Relaxed point defects in TiNb2C2 (C2/c)

Each is one defect in a periodic cell, named by the atoms that it adds and removes. Nearby atoms may have rearranged, and its site needn't be the most stable one. Unless it was free, the lattice is the bulk crystal's, which may come from another functional.

P in place of one C atom (C23Nb24PTi12), relaxed in r2SCAN:
60
Lattice="-3.4827 0 10.177 -9.8015 -4.7149 5.1083 19.6031 0 -10.2166" pbc="T T T"
Ti 12.914 -0.641 -6.387
P 11.086 -3.914 -5.096
C 11.173 -0.739 -5.123
Nb 12.132 -2.254 -3.75
Nb 9.375 -0.658 -3.843
Nb 14.737 -0.657 -3.849
Ti 9.25 -4.099 -3.734
C 7.571 -0.795 -2.56
C 7.566 -3.945 -2.533
C 12.946 -0.73 -2.53
Nb 5.796 -4.08 -1.281
Nb 3.156 -2.382 -1.304
Nb 8.478 -2.38 -1.275
Ti 5.837 -0.654 -1.295
Ti 11.18 -0.638 -1.287
C 3.999 -3.937 -0.002
C 9.375 -3.936 -0.014
C 4.083 -0.785 -0.031
C 9.434 -0.791 -0.033
Ti 7.633 -4.07 1.245
Nb 4.966 -2.34 1.218
Nb 10.324 -2.348 1.235
Nb 12.972 -0.667 1.245
Nb 7.633 -0.646 1.238
Ti 2.252 -4.025 1.272
Nb -0.465 -2.35 1.298
Nb 2.332 -0.765 1.37
C 0.498 -3.938 2.535
C 5.862 -3.928 2.498
C 11.18 -0.795 2.528
C 5.807 -0.726 2.501
C 0.434 -0.793 2.574
Nb 6.698 -2.266 3.664
Nb -6.589 -4.093 3.768
Nb -1.302 -4.074 3.811
Nb 4.069 -4.027 3.823
Nb -3.97 -2.382 3.806
Nb 1.343 -2.377 3.839
Ti -1.318 -0.659 3.843
Ti 4.07 -0.646 3.808
C -3.103 -3.929 5.086
C 2.253 -3.934 5.097
C -3.068 -0.791 5.087
C 2.323 -0.786 5.065
Ti -4.852 -4.04 6.35
Nb -2.14 -2.344 6.331
Nb 0.52 -0.664 6.335
Ti 0.508 -4.082 6.355
Nb 3.165 -2.347 6.366
C -1.234 -3.935 7.614
C -1.284 -0.794 7.621
C -6.6 -3.932 7.653
Ti -3.119 -0.762 8.796
Nb -8.426 -4.055 8.924
Nb -3.045 -4.009 8.896
Nb -5.754 -2.37 8.947
C -4.846 -3.938 10.191
C -4.819 -0.78 10.186
Ti -6.596 -4.083 11.45
C -8.318 -3.943 12.695
